Relaxed point defects in P2AsB3 (Cmc21)

Each is one defect in a periodic cell, named by the atoms that it adds and removes. Nearby atoms may have rearranged, and its site needn't be the most stable one. Unless it was free, the lattice is the bulk crystal's, which may come from another functional.

As in place of one B atom (As13B35P24, charge +2), loosely relaxed in r2SCAN+rVV10:
72
Lattice="-9.7268 0 0 -4.8634 -8.4238 0 0 0 10.7585" pbc="T T T"
As -9.721 -0.958 -0.001
As -12.895 -6.515 1.96
B -6.579 -6.493 1.961
B -11.406 -3.672 1.967
B -8.061 -3.718 1.977
B -6.552 -0.941 1.959
B -3.168 -0.898 1.972
B -9.69 -6.636 2.065
B -4.903 -3.802 2.058
B -9.722 -1.044 2.064
P -8.077 -7.493 2.681
As -9.744 -4.672 2.712
P -6.512 -4.685 2.695
P -8.089 -1.893 2.695
As -4.853 -1.851 2.706
P -1.621 -1.877 2.683
P -11.168 -7.642 2.768
As -5.04 -7.566 2.779
P -3.253 -4.458 2.768
B -11.382 -7.54 4.716
B -8.03 -7.526 4.669
B -6.548 -4.71 4.677
B -3.177 -4.688 4.714
B -8.033 -1.913 4.675
B -1.676 -1.901 4.671
B -4.875 -7.412 4.815
B -9.732 -4.602 4.774
B -4.859 -1.791 4.777
As -9.704 -6.561 5.405
P -12.951 -6.538 5.357
P -6.512 -6.533 5.389
P -11.353 -3.722 5.388
P -8.098 -3.735 5.379
As -4.877 -3.749 5.41
As -9.718 -0.964 5.405
P -6.498 -0.947 5.392
P -3.225 -0.923 5.378
B -12.9 -6.516 7.348
B -6.563 -6.504 7.363
B -11.409 -3.695 7.36
B -8.049 -3.713 7.364
B -6.551 -0.912 7.362
B -3.177 -0.902 7.361
B -9.714 -6.629 7.459
B -4.873 -3.816 7.463
B -9.722 -1.024 7.463
P -11.341 -7.509 8.027
As -4.877 -7.477 8.039
P -3.225 -4.669 8.026
P -8.085 -7.498 8.062
As -9.732 -4.666 8.081
P -6.501 -4.686 8.067
P -8.087 -1.886 8.065
As -4.861 -1.855 8.078
P -1.631 -1.879 8.064
B -11.38 -7.544 10.005
B -8.036 -7.532 10.042
B -6.554 -4.708 10.049
B -3.179 -4.685 10.002
B -8.037 -1.919 10.047
B -1.684 -1.901 10.045
B -4.898 -7.428 10.106
B -9.732 -4.602 10.149
B -4.856 -1.79 10.141
P -12.968 -6.549 10.487
P -6.509 -6.538 10.738
P -11.367 -3.731 10.74
P -6.5 -0.939 10.735
P -3.227 -0.924 10.75
As -9.722 -6.57 10.757
As -4.868 -3.754 10.752
P -8.102 -3.737 10.754

As in place of one B atom (As13B35P24, charge +1, atomic moments summing to 0.5 μB), loosely relaxed in r2SCAN+rVV10:
72
Lattice="-9.7268 0 0 -4.8634 -8.4238 0 0 0 10.7585" pbc="T T T"
As -9.722 -6.574 0.003
P -8.099 -3.736 0.004
As -9.721 -0.951 0.008
As -12.909 -6.515 1.99
B -6.583 -6.503 1.966
B -11.404 -3.67 1.969
B -8.049 -3.714 1.987
B -6.554 -0.934 1.962
B -3.174 -0.901 1.974
B -9.689 -6.636 2.069
B -4.896 -3.807 2.064
B -9.733 -1.048 2.071
P -8.079 -7.49 2.676
As -9.736 -4.666 2.703
P -6.502 -4.696 2.692
P -8.093 -1.887 2.689
As -4.865 -1.857 2.697
P -1.623 -1.88 2.679
P -11.138 -7.641 2.78
As -5.099 -7.608 2.799
P -3.229 -4.419 2.78
B -11.376 -7.542 4.71
B -8.034 -7.525 4.664
B -6.549 -4.715 4.674
B -3.17 -4.679 4.708
B -8.035 -1.913 4.671
B -1.675 -1.902 4.665
B -4.89 -7.422 4.815
B -9.73 -4.601 4.769
B -4.863 -1.792 4.768
P -12.956 -6.54 5.344
As -9.707 -6.561 5.4
P -6.517 -6.537 5.39
As -4.876 -3.751 5.404
P -11.352 -3.72 5.385
P -8.097 -3.735 5.376
As -9.721 -0.965 5.405
P -6.499 -0.947 5.386
P -3.227 -0.924 5.369
B -12.902 -6.517 7.342
B -6.567 -6.503 7.361
B -11.408 -3.693 7.356
B -8.048 -3.713 7.363
B -6.551 -0.914 7.357
B -3.177 -0.902 7.355
B -9.713 -6.629 7.455
B -4.873 -3.818 7.457
B -9.723 -1.027 7.462
P -11.341 -7.511 8.023
As -4.88 -7.478 8.043
P -3.224 -4.668 8.021
P -8.086 -7.499 8.062
As -9.732 -4.666 8.084
P -6.5 -4.688 8.069
P -8.087 -1.885 8.068
As -4.861 -1.856 8.076
P -1.631 -1.879 8.064
B -11.378 -7.543 9.996
B -8.034 -7.53 10.043
B -3.174 -4.682 9.995
B -1.68 -1.899 10.045
B -4.885 -7.42 10.111
B -6.552 -4.709 10.053
B -8.037 -1.918 10.052
B -4.857 -1.79 10.141
B -9.732 -4.601 10.155
P -12.953 -6.539 10.486
P -6.505 -6.542 10.744
P -11.369 -3.727 10.744
P -6.499 -0.933 10.738
As -4.863 -3.755 10.756
P -3.228 -0.925 10.751

B in place of one As atom (As11B37P24, charge -1, atomic moments summing to 0.7 μB), loosely relaxed in r2SCAN+rVV10:
72
Lattice="-9.7268 0 0 -4.8634 -8.4238 0 0 0 10.7585" pbc="T T T"
P -12.973 -6.557 0.032
As -9.717 -6.569 0.014
P -6.467 -6.557 0.036
As -4.856 -3.759 0.017
P -8.087 -3.733 0.001
P -3.222 -0.925 -0.001
As -9.714 -0.925 0.054
B -13.045 -6.602 2.028
B -6.358 -6.603 2.046
B -11.409 -3.7 1.981
B -8.034 -3.708 1.986
B -6.55 -0.9 1.981
B -3.174 -0.902 1.985
B -9.714 -6.636 2.079
B -4.861 -3.819 2.085
B -9.701 -0.8 2.142
P -11.407 -7.505 2.685
P -8.043 -7.502 2.685
B -4.908 -7.483 2.73
As -9.73 -4.668 2.697
P -6.484 -4.728 2.683
P -3.257 -4.727 2.688
P -8.116 -1.853 2.68
As -4.868 -1.856 2.702
P -1.613 -1.84 2.688
B -4.877 -7.414 4.537
B -11.417 -7.527 4.663
B -8.035 -7.533 4.661
B -6.55 -4.719 4.662
B -3.181 -4.727 4.663
B -8.044 -1.915 4.66
B -1.684 -1.906 4.664
B -9.731 -4.606 4.765
B -4.867 -1.796 4.768
P -12.987 -6.562 5.328
P -6.472 -6.56 5.33
As -9.723 -6.575 5.383
As -4.862 -3.764 5.39
P -11.367 -3.738 5.367
P -8.092 -3.736 5.369
As -9.721 -0.922 5.351
P -6.507 -0.931 5.369
P -3.227 -0.928 5.374
B -12.913 -6.528 7.325
B -6.542 -6.519 7.326
B -11.417 -3.707 7.356
B -8.04 -3.715 7.358
B -9.721 -1.012 7.428
B -6.552 -0.9 7.356
B -3.177 -0.906 7.36
B -9.722 -6.637 7.455
B -4.861 -3.828 7.459
P -11.367 -7.499 8.06
P -8.077 -7.497 8.061
As -4.867 -7.475 8.066
As -9.73 -4.668 8.078
P -6.495 -4.703 8.065
P -3.226 -4.702 8.061
P -8.093 -1.88 8.06
As -4.866 -1.86 8.081
P -1.625 -1.88 8.062
B -11.417 -7.519 10.055
B -8.018 -7.524 10.056
B -4.864 -7.415 10.119
B -6.541 -4.727 10.06
B -3.174 -4.732 10.057
B -9.724 -4.602 10.147
B -8.044 -1.907 10.051
B -1.669 -1.9 10.055
B -4.861 -1.793 10.148
P -11.358 -3.735 10.757
P -6.498 -0.929 10.754

B in place of one P atom (As24B73P47, charge -2), relaxed in r2SCAN+rVV10:
144
Lattice="9.7268 5.6159 5.3792 -9.7268 5.6159 5.3792 0 -11.2318 5.3792" pbc="T T T"
B -1.676 1.907 1.976
B 0.003 -1.005 2.074
As 0.003 -4.673 2.703
P -1.629 -1.878 2.681
P 1.637 -1.875 2.681
P -3.219 0.93 2.681
P 3.198 0.947 2.656
As 0.035 0.971 2.674
B 3.172 0.901 4.649
B 1.69 3.706 4.65
B -1.688 -1.91 4.667
B 1.689 -1.91 4.667
B -3.177 0.902 4.667
B -1.69 3.708 4.667
B 0.001 -4.618 4.775
B 0.001 1.016 4.751
B -4.879 3.838 4.773
B 4.868 3.825 4.765
As 0.035 -6.601 5.381
P -1.631 -3.736 5.373
P 1.637 -3.739 5.373
P -3.224 -0.924 5.375
As 0.001 -0.947 5.385
P 3.228 -0.92 5.37
As -4.864 1.865 5.388
P -1.633 1.882 5.37
P 1.638 1.883 5.367
As 4.862 1.855 5.384
P -6.516 4.736 5.367
P -3.229 4.694 5.373
As 0.006 4.663 5.384
P 3.226 4.691 5.37
P 6.508 4.693 5.373
B 1.695 -9.318 7.211
B -3.17 -6.514 7.362
B 3.172 -6.519 7.352
B -1.688 -3.709 7.359
B 1.692 -3.706 7.358
B -6.56 -0.908 7.367
B -3.176 -0.9 7.361
B 3.177 -0.897 7.356
B 6.56 -0.899 7.36
B -8.036 1.912 7.362
B -1.687 1.909 7.356
B 1.691 1.91 7.351
B 8.045 1.909 7.359
B -6.553 4.727 7.352
B -3.172 4.719 7.358
B 3.178 4.719 7.356
B 6.556 4.719 7.359
B -4.869 7.408 7.449
B -1.685 7.528 7.359
B 1.691 7.532 7.36
B 0.008 -6.636 7.451
B -4.877 -3.827 7.468
B 4.868 -3.823 7.458
B 0 -1.014 7.455
B -4.866 1.795 7.459
B 4.865 1.795 7.455
B 0.002 4.602 7.454
B 4.867 7.414 7.457
P 1.64 -7.532 8.036
As -4.869 -7.465 8.082
P -1.631 -7.5 8.06
As 4.859 -7.476 8.074
P -6.524 -4.678 8.101
P -3.233 -4.689 8.069
As 0.001 -4.672 8.073
P 3.229 -4.696 8.059
P 6.509 -4.688 8.067
P -8.087 -1.909 8.101
As -4.868 -1.859 8.09
P -1.638 -1.884 8.064
P 1.637 -1.882 8.065
As 4.866 -1.855 8.08
P 8.096 -1.884 8.072
P -6.504 0.92 8.068
P -3.229 0.925 8.064
P 3.227 0.928 8.064
P 6.503 0.927 8.064
As 0.001 0.952 8.077
P -1.637 3.735 8.065
P 1.639 3.733 8.063
As -4.87 3.766 8.074
As 4.865 3.761 8.082
P -3.231 6.546 8.059
P 3.228 6.545 8.064
As 0.001 6.568 8.079
B 3.178 -4.715 10.045
B 3.174 0.901 10.046
B 1.689 3.707 10.045
B -3.173 6.518 10.045
B -3.187 -4.708 10.055
B 6.574 -4.708 10.054
B -6.68 -4.644 10.097
B 0.001 -4.6 10.144
B -8.035 -2.058 10.098
B -1.689 -1.907 10.05
B 1.688 -1.905 10.051
B 8.046 -1.911 10.059
B 4.865 -1.789 10.15
B -6.556 0.879 10.054
B -3.175 0.898 10.051
B 6.55 0.9 10.051
B 0.001 1.015 10.143
B -1.687 3.705 10.05
B -4.862 3.823 10.144
B 3.172 6.516 10.051
B 0.003 6.629 10.149
B -1.674 9.332 10.055
B 1.684 9.333 10.059
B -9.585 -4.512 10.202
B -4.868 -1.799 10.16
B 4.862 3.822 10.151
P 8.142 -3.739 10.749
P -6.529 -0.961 10.746
As -4.907 -3.772 10.759
As 4.874 -3.759 10.766
B -8.084 -3.727 10.755
P -1.639 -3.734 10.752
P 1.64 -3.733 10.754
P -3.23 -0.929 10.757
As 0 -0.947 10.777
P 3.227 -0.921 10.759
P 6.508 -0.928 10.756
As -4.867 1.854 10.767
P -1.634 1.881 10.759
P 1.637 1.883 10.753
As 4.863 1.855 10.778
P -3.224 4.692 10.754
As 0.004 4.663 10.775
P 3.226 4.692 10.76
P -1.632 7.505 10.752
P 1.637 7.506 10.755
As 0.014 10.333 10.763
B -3.172 -0.898 12.742
B 3.172 -0.885 12.746
B -1.672 1.906 12.744
B 1.69 1.909 12.723
B 0.004 -0.998 12.845
B 0.013 4.59 12.845
P -1.631 -1.876 13.448
P 1.636 -1.876 13.452
As 0.022 0.969 13.501

B in place of one As atom (As23B73P48, charge -2), relaxed in r2SCAN+rVV10:
144
Lattice="9.7268 5.6159 5.3792 -9.7268 5.6159 5.3792 0 -11.2318 5.3792" pbc="T T T"
B -1.501 1.808 2.051
B 1.497 1.802 2.053
B 0.003 -0.79 2.155
As -0.002 -4.657 2.7
P -1.596 -1.83 2.682
P 1.597 -1.83 2.682
P -3.163 0.934 2.678
P 3.16 0.931 2.679
B -0.003 0.954 2.697
B 0 1.019 4.542
B -1.683 -1.904 4.663
B 1.679 -1.902 4.664
B -3.168 0.9 4.66
B 3.164 0.899 4.661
B -1.687 3.698 4.66
B 1.685 3.7 4.661
B -0.001 -4.605 4.769
B -4.868 3.823 4.769
B 4.867 3.824 4.77
As -0.002 -0.906 5.348
P -1.6 1.863 5.328
P 1.6 1.863 5.33
As -0.002 -6.571 5.398
P -1.636 -3.727 5.369
P 1.634 -3.726 5.369
P -3.22 -0.923 5.371
P 3.22 -0.923 5.371
As -4.857 1.852 5.382
As 4.856 1.853 5.383
P -6.506 4.691 5.382
P -3.222 4.683 5.368
As 0 4.657 5.385
P 3.222 4.687 5.368
P 6.505 4.692 5.383
B -1.68 1.905 7.327
B 1.683 1.906 7.328
B -3.154 -6.538 7.364
B 3.153 -6.538 7.365
B -1.687 -3.708 7.355
B 1.688 -3.705 7.355
B -0.001 -1.01 7.431
B -6.556 -0.896 7.36
B -3.174 -0.899 7.355
B 3.177 -0.899 7.355
B 6.557 -0.897 7.359
B -8.049 1.94 7.365
B 8.049 1.939 7.365
B -6.557 4.719 7.368
B -3.174 4.715 7.354
B 3.177 4.717 7.355
B 6.562 4.722 7.369
B -1.695 7.526 7.36
B 1.692 7.528 7.359
B -0.001 -6.634 7.468
B -4.864 -3.827 7.459
B 4.862 -3.829 7.458
B -4.863 1.795 7.453
B 4.863 1.796 7.454
B 0.001 4.602 7.453
B -4.897 7.402 7.463
B 4.894 7.401 7.463
P -1.612 -7.553 8.058
P 1.607 -7.556 8.058
As -4.857 -7.478 8.079
As 4.854 -7.477 8.079
P -6.506 -4.69 8.072
P -3.223 -4.704 8.061
As 0 -4.668 8.076
P 3.218 -4.702 8.062
P 6.502 -4.691 8.071
P -8.092 -1.888 8.072
As -4.865 -1.856 8.08
P -1.634 -1.882 8.054
P 1.632 -1.88 8.054
As 4.862 -1.857 8.081
P 8.089 -1.887 8.071
P -6.51 0.938 8.061
P -3.223 0.928 8.052
P 3.222 0.929 8.054
P 6.506 0.935 8.061
As 0 0.951 8.063
P -1.636 3.728 8.052
P 1.638 3.728 8.053
As -4.869 3.763 8.074
As 4.869 3.764 8.075
P -3.243 6.54 8.061
P 3.237 6.544 8.061
As -0.002 6.566 8.08
B -3.182 -4.719 10.048
B 3.176 -4.718 10.048
B -1.691 -1.91 10.041
B 1.687 -1.908 10.042
B -6.559 0.896 10.048
B -3.176 0.899 10.04
B 3.172 0.899 10.042
B 6.554 0.894 10.048
B -1.689 3.705 10.04
B 1.687 3.707 10.041
B -3.175 6.519 10.048
B 3.17 6.521 10.048
B -6.573 -4.714 10.061
B 6.569 -4.712 10.06
B -0.002 -4.604 10.146
B -8.047 -1.928 10.061
B 8.042 -1.93 10.06
B -4.868 -1.795 10.15
B 4.865 -1.796 10.15
B 0 1.014 10.133
B -4.868 3.825 10.145
B 4.866 3.825 10.145
B -0.002 6.633 10.149
B -1.677 9.335 10.058
B 1.672 9.337 10.058
P -1.636 1.881 10.747
P 1.635 1.881 10.748
P -8.123 -3.753 10.799
As -4.874 -3.763 10.771
As 4.873 -3.764 10.772
P 8.122 -3.753 10.799
P -1.64 -3.735 10.751
P 1.637 -3.734 10.752
As -0.001 -0.951 10.763
P -6.509 -0.932 10.757
P -3.227 -0.926 10.754
P 3.227 -0.925 10.754
P 6.509 -0.935 10.757
As -4.865 1.855 10.766
As 4.865 1.856 10.766
P -3.226 4.69 10.751
As 0 4.664 10.77
P 3.226 4.693 10.751
P -1.636 7.509 10.757
P 1.632 7.509 10.757
As -0.001 10.315 10.82
B -3.175 -0.9 12.741
B 3.176 -0.901 12.742
B -1.688 1.907 12.73
B 1.689 1.909 12.73
B -0.002 -1.014 12.829
B 0 4.601 12.842
P 1.632 -1.88 13.45
As -0.001 0.951 13.45
P -1.636 -1.881 13.45
B -0.001 1.01 15.499
